Relaxed surfaces of UTaO5 (C2/c)

Miller indices refer to the conventional cell with roughly a = 8.8 Å, b = 6.5 Å, c = 7.6 Å, beta = 115.5°. A slab's termination, or an adsorbate's site, needn't be the most stable one. Unless it was free, the lattice is the bulk crystal's, which may come from another functional.

A (11-2) slab with O2H added as an adsorbate (1 H, 32 O, 6 Ta and 6 U atoms, net moment 1 μB), relaxed in r2SCAN+U with the first 14 atoms held:
45
Lattice="5.4719 0 0 -0.6104 10.9303 0 0 0 24.7566" pbc="T T F"
O 1.038 1.16 6.587
O 3.792 9.683 6.749
O 0.968 4.139 7.445
O 3.747 4.162 7.359
O 3.904 6.924 7.556
Ta 5.467 0.049 7.686
O 3.902 1.27 7.754
U 2.332 2.547 7.783
O 0.985 9.63 7.822
Ta 5.075 5.386 7.947
U 2.538 8.432 7.979
O 1.01 6.745 8.512
O 0.982 1.151 9.131
O 3.971 9.934 9.27
O 4.889 5.058 9.757
O 2.851 2.916 9.906
O 2.194 8.314 10.338
O 2.437 5.37 10.989
U 0.87 6.69 10.958
O 4.824 8.018 11.053
Ta 3.584 9.493 11.127
O 2.761 0.143 11.166
O 0.001 2.779 11.2
Ta 3.812 4.06 11.175
U 1.395 1.457 11.281
O 4.832 10.812 11.82
O 4.911 5.22 12.304
O 2.981 3.015 12.512
O 1.246 7.002 13.044
O 3.105 9.184 12.964
O 1.296 1.405 13.436
U 4.652 10.709 14.249
O 3.97 1.227 14.346
O 0.561 9.358 14.261
O 1.274 4.164 14.41
U -0.099 5.678 14.42
Ta 2.641 2.803 14.462
O 3.806 6.967 14.464
Ta 2.249 8.153 14.544
O 3.94 3.995 15.018
O 3.101 9.52 15.515
O 1.188 7.008 15.614
H 2.364 0.003 15.92
O 1.525 0.517 16.013
O 1.946 1.884 16.067

A (11-2) slab (30 O, 6 Ta and 6 U atoms), relaxed in r2SCAN+U with the first 14 atoms held:
42
Lattice="5.4719 0 0 -0.6104 10.9303 0 0 0 24.7566" pbc="T T F"
O 1.038 1.16 6.587
O 3.792 9.683 6.749
O 0.968 4.139 7.445
O 3.747 4.162 7.359
O 3.904 6.924 7.556
Ta 5.467 0.049 7.686
O 3.902 1.27 7.754
U 2.332 2.547 7.783
O 0.985 9.63 7.822
Ta 5.075 5.386 7.947
U 2.538 8.432 7.979
O 1.01 6.745 8.512
O 0.982 1.151 9.131
O 3.971 9.934 9.27
O 4.863 5.085 9.767
O 2.776 2.97 9.912
O 2.229 8.298 10.342
O 2.412 5.41 11.039
U 0.865 6.709 10.988
Ta 3.846 4.072 11.129
O 4.866 8.034 11.062
Ta 3.541 9.538 11.131
O 2.829 0.113 11.193
O 5.28 2.737 11.224
U 1.356 1.436 11.271
O 4.854 10.774 11.918
O 4.918 5.177 12.346
O 2.829 3.063 12.493
O 3.104 9.144 12.99
O 1.233 6.993 13.132
O 1.215 1.397 13.741
Ta 2.619 2.762 14.313
U 4.545 10.644 14.28
O 0.621 9.445 14.441
U -0.107 5.602 14.471
O 3.786 6.876 14.499
Ta 2.226 8.095 14.577
O 3.792 1.223 14.705
O 1.256 4.006 14.815
O 3.951 3.983 14.895
O 3.288 9.392 15.512
O 1.181 6.984 15.676
